Relaxed surfaces of Tb2ZnS4 (Pnma)

Miller indices refer to the conventional cell with roughly a = 13.6 Å, b = 7.9 Å, c = 6.4 Å. A slab's termination, or an adsorbate's site, needn't be the most stable one. Unless it was free, the lattice is the bulk crystal's, which may come from another functional.

A (101) slab (32 S, 16 Tb and 8 Zn atoms), relaxed in r2SCAN with the first 20 atoms held:
56
Lattice="7.927 0 0 0 14.9537 0 0 0 26.8644" pbc="T T F"
S 5.945 13.238 11.358
S 1.982 13.422 11.66
Tb 1.982 3.295 12.057
Tb 1.982 10.735 12.136
Zn 5.945 5.25 12.394
S 5.945 7.626 12.444
S 1.982 7.976 12.391
S 0.132 1.409 12.941
S 3.831 1.409 12.941
Zn 1.982 0.034 13.448
Zn 5.945 12.25 13.417
S 4.096 10.875 13.923
S 7.795 10.875 13.923
S 1.982 4.658 14.42
S 5.945 4.308 14.474
Zn 1.982 7.034 14.471
Tb 5.945 1.549 14.729
Tb 5.945 8.989 14.808
S 5.945 13.816 15.204
S 1.982 14 15.506
Zn 5.945 14.669 7.97
S 4.073 13.489 8.18
S 7.818 13.489 8.18
S 5.945 6.813 8.715
S 1.982 7.277 8.671
Zn 1.982 9.478 9.013
Tb 5.945 11.835 9.188
S 5.945 1.592 9.292
Tb 5.945 4.283 9.343
S 1.982 1.776 9.797
S 0.109 10.213 10.064
S 3.854 10.213 10.064
Tb 0.082 0.053 10.48
Tb 3.882 0.053 10.48
Tb 3.99 7.48 10.484
Tb 7.901 7.48 10.484
S 4.07 4.763 11.053
S 7.821 4.763 11.053
S 0.107 7.521 15.811
S 3.857 7.521 15.811
Tb 0.026 4.804 16.381
Tb 3.937 4.804 16.381
Tb 4.045 12.231 16.384
Tb 7.845 12.231 16.384
S 4.073 2.071 16.8
S 7.818 2.071 16.8
S 5.945 10.508 17.068
Tb 1.982 8.001 17.522
S 1.982 10.692 17.572
Tb 1.982 0.449 17.676
Zn 5.945 2.806 17.851
S 1.982 5.471 18.15
S 5.945 5.007 18.194
S 0.109 13.749 18.685
S 3.854 13.749 18.685
Zn 1.982 12.569 18.894

A (101) slab (32 S, 16 Tb and 8 Zn atoms), relaxed in r2SCAN with the first 21 atoms held:
56
Lattice="7.927 0 0 0 14.9537 0 0 0 26.3578" pbc="T T F"
S 4.096 4.754 11.015
S 7.795 4.754 11.015
S 5.945 13.238 11.358
S 1.982 13.422 11.66
Tb 1.982 3.295 12.057
Tb 1.982 10.735 12.136
Zn 5.945 5.25 12.394
S 5.945 7.626 12.444
S 1.982 7.976 12.391
S 0.132 1.409 12.941
S 3.831 1.409 12.941
Zn 1.982 0.034 13.448
Zn 5.945 12.25 13.417
S 4.096 10.875 13.923
S 7.795 10.875 13.923
S 1.982 4.658 14.42
S 5.945 4.308 14.474
Zn 1.982 7.034 14.471
Tb 5.945 1.549 14.729
Tb 5.945 8.989 14.808
S 5.945 13.816 15.204
Zn 1.982 3.909 7.774
Zn 5.945 14.686 7.976
S 4.075 13.496 8.179
S 7.815 13.496 8.179
S 5.945 6.86 8.705
S 1.982 7.304 8.664
Zn 1.982 9.5 9.028
Tb 5.945 11.835 9.18
S 5.945 1.599 9.31
Tb 5.945 4.308 9.254
S 1.982 1.762 9.805
S 0.104 10.223 10.079
S 3.859 10.223 10.079
Tb 0.074 0.035 10.485
Tb 3.89 0.035 10.485
Tb 3.99 7.48 10.481
Tb 7.9 7.48 10.481
S 1.982 13.807 15.349
S 0.095 7.5 15.801
S 3.869 7.5 15.801
Tb 0.029 4.825 16.376
Tb 3.935 4.825 16.376
Tb 3.969 12.123 16.375
Tb 7.922 12.123 16.375
S 4.136 2.06 16.836
S 7.754 2.06 16.836
S 5.945 10.513 17.099
Tb 1.982 0.544 17.32
S 1.982 10.575 17.279
Tb 1.982 8.008 17.521
Zn 5.945 2.876 17.923
S 1.982 5.416 18.128
S 5.945 5.06 18.204
S 0.925 13.566 18.763
S 3.038 13.566 18.763

A (001) slab (32 S, 16 Tb and 8 Zn atoms), relaxed in r2SCAN:
56
Lattice="7.927 0 0 0 13.5532 0 0 0 30.0475" pbc="T T F"
Zn 1.982 7.993 8.076
S 1.982 5.79 8.57
S 0.125 9.086 8.75
S 3.839 9.086 8.75
S 5.945 5.24 8.931
Tb 3.995 6.724 10.081
Tb 7.895 6.724 10.081
Tb 1.982 10.054 10.402
Tb 5.945 3.451 10.779
Zn 5.945 12.18 11.085
S 5.945 0.863 11.523
S 1.982 7.798 11.741
S 5.945 7.808 11.816
S 4.044 11.278 11.845
S 7.846 11.278 11.845
S 1.982 1.343 11.968
S 4.069 4.682 12.059
S 7.822 4.682 12.059
Zn 5.945 5.844 13.028
Tb 0.062 0.093 13.337
Tb 3.901 0.093 13.337
Tb 1.982 3.565 13.486
Tb 5.945 9.92 13.478
Zn 1.982 7.899 14.014
S 5.945 12.427 14.751
S 1.982 12.582 14.927
S 0.117 9.021 14.997
S 3.847 9.021 14.997
S 0.117 2.244 15.05
S 3.847 2.244 15.05
S 1.982 5.805 15.121
S 5.945 5.65 15.297
Zn 1.982 1.122 16.034
Tb 5.945 3.143 16.569
Tb 1.982 10.342 16.562
Tb 0.062 6.87 16.71
Tb 3.901 6.87 16.71
Zn 5.945 12.62 17.02
S 4.069 11.458 17.988
S 7.822 11.458 17.988
S 1.982 8.119 18.079
S 5.945 1.032 18.232
S 4.044 4.501 18.202
S 7.846 4.501 18.202
S 1.982 1.021 18.307
S 5.945 7.639 18.525
Zn 5.945 5.403 18.962
Tb 5.945 10.228 19.268
Tb 1.982 3.278 19.645
Tb 3.995 13.5 19.967
Tb 7.895 13.5 19.967
S 5.945 12.017 21.117
S 0.125 2.31 21.298
S 3.839 2.31 21.298
S 1.982 12.567 21.478
Zn 1.982 1.217 21.972

A (111) slab (48 S, 24 Tb and 12 Zn atoms), relaxed in r2SCAN with the first 33 atoms held:
84
Lattice="10.1371 0 0 3.9384 14.4257 0 0 0 29.3517" pbc="T T F"
S 11.628 13.315 12.332
S 5.965 2.599 12.377
S 4.539 6.357 12.494
Zn 5.136 8.656 12.534
S 3.042 9.742 12.569
Tb 0 0 12.853
Tb 1.969 7.213 12.853
S 11.034 4.683 13.137
Zn 8.939 5.769 13.172
S 9.537 8.069 13.212
S 8.11 11.827 13.329
S 2.447 1.111 13.374
Zn 10.205 12.68 14.001
S 5.934 8.953 14.735
S 9.271 1.696 14.853
S 7.516 5.181 14.858
S 4.468 12.693 14.898
Tb 6.645 2.559 15.064
Tb 8.56 9.749 15.128
Tb 1.577 2.985 15.22
Tb 5.069 6.367 15.174
Tb 7.038 13.58 15.174
Tb 3.492 10.174 15.284
S 5.669 0.04 15.45
S 2.621 7.552 15.49
S 11.003 11.037 15.495
S 4.203 3.781 15.613
Zn 10.069 0.054 16.347
S 2.027 0.907 17.02
S 7.69 11.623 16.974
S 10.738 4.664 17.136
Zn 11.335 6.964 17.176
S 9.24 8.05 17.211
S 8.407 8.107 7.826
S 6.973 11.529 7.95
Zn 8.821 10.284 8.183
S 0.958 2.217 8.251
Tb 5.873 9.026 8.338
S 3.298 9.805 8.507
Tb 3.564 1.972 8.642
S 6.077 2.785 8.648
S 4.925 6.497 8.561
S 12.194 13.715 8.681
Zn 3.101 7.661 9.142
Zn 10.113 0.459 9.411
S 9.921 10.716 10.146
S 11.464 6.775 10.201
S 4.309 0.058 10.262
Tb 10.643 4.038 10.345
Tb 12.591 11.619 10.303
Tb 6.958 0.863 10.384
Tb 9.058 8.06 10.41
Tb 5.672 4.728 10.451
S 3.149 3.632 10.593
Tb 7.38 11.918 10.569
S 4.862 13.009 10.761
S 8.262 5.469 10.929
S 6.591 9.284 10.904
S 9.312 1.913 11.218
Zn 3.932 1.796 11.829
Tb 10.104 12.7 17.448
Tb 8.157 5.463 17.55
S 7.023 2.999 17.843
Zn 4.806 3.902 17.87
S 5.571 6.255 17.865
S 4.133 10.424 18.031
S 12.573 13.904 18.03
Zn 6.376 11.13 18.867
Tb 4.629 8.186 19.232
S 5.288 0.101 19.493
S 2.016 7.338 19.494
Tb 2.557 0.955 19.569
S 3.581 3.471 19.727
Tb 11.288 4.65 19.698
Tb 9.475 8.442 19.738
S 10.777 10.981 19.698
Tb 7.911 1.339 19.78
Tb 13.371 12.252 19.903
S 8.918 5.881 20.149
S 6.896 9.238 20.165
S 10.394 2.186 20.335
S 5.76 12.863 20.294
Zn 10.287 12.961 20.708
S 12.106 13.828 21.689

A (011) slab (48 S, 24 Tb and 12 Zn atoms), relaxed in r2SCAN with the first 36 atoms held:
84
Lattice="10.1371 0 0 0 13.5532 0 0 0 30.1642" pbc="T T F"
Tb 0.447 3.162 12.495
Tb 5.515 3.615 12.495
S 3.073 2.279 12.592
S 8.141 4.498 12.592
S 3.042 9.056 12.631
S 8.11 11.274 12.631
Zn 5.136 8.024 12.971
Zn 0.068 12.306 12.971
S 9.607 0.927 13.72
S 4.539 5.849 13.72
Tb 7.038 0 13.764
Tb 1.969 6.777 13.764
S 9.537 7.704 13.809
S 4.468 12.626 13.809
Zn 3.871 1.247 14.558
Zn 8.939 5.529 14.558
S 5.965 2.279 14.898
S 0.897 4.498 14.898
S 5.934 9.056 14.937
S 0.866 11.274 14.937
Tb 8.56 9.938 15.034
Tb 3.492 10.391 15.034
S 2.621 7.999 16.126
S 7.69 12.331 16.126
Tb 0 0 16.235
Tb 5.069 6.777 16.235
S 2.447 1.222 16.344
S 7.516 5.555 16.344
Tb 6.645 3.162 17.436
Tb 1.577 3.615 17.436
S 9.271 2.279 17.533
S 4.203 4.498 17.533
S 9.24 9.056 17.572
S 4.172 11.274 17.572
Zn 1.198 8.024 17.912
Zn 6.266 12.306 17.912
S 6.978 9.138 7.678
S 1.91 11.192 7.678
Zn 8.807 8.028 8.323
Zn 3.739 12.301 8.323
S 3.258 7.591 8.72
S 8.327 12.739 8.72
S 3.307 0.908 8.751
S 8.376 5.869 8.751
Tb 5.873 6.956 8.92
Tb 0.804 13.374 8.92
Tb 2.415 9.821 9.924
Tb 7.484 10.508 9.924
Zn 8.19 0.95 10.099
S 10.069 2.146 10.08
S 5.001 4.631 10.08
Zn 3.122 5.827 10.099
S 9.901 9.071 10.059
S 4.833 11.259 10.059
Tb 3.91 0.05 11.187
Tb 8.979 6.726 11.187
S 6.585 8.1 11.226
S 1.516 12.23 11.226
S 6.396 1.222 11.436
S 1.327 5.555 11.436
S 5.623 0.933 18.657
S 0.555 5.844 18.657
Tb 8.101 6.816 18.732
Tb 3.033 13.513 18.732
S 5.555 7.75 18.822
S 0.486 12.58 18.822
Zn 9.917 1.179 19.501
Zn 4.848 5.597 19.501
S 1.971 2.235 19.845
S 7.039 4.541 19.845
Tb 4.53 10.098 19.836
Tb 9.599 10.232 19.836
S 1.97 9.026 20.001
S 7.039 11.304 20.001
Tb 6.083 0.14 21.091
Tb 1.015 6.637 21.091
S 8.85 7.979 21.108
S 3.782 12.351 21.108
S 8.659 1.041 21.403
S 3.59 5.736 21.403
Tb 2.861 3.36 22.008
Tb 7.93 3.416 22.008
S 5.429 2.396 22.556
S 0.361 4.381 22.556
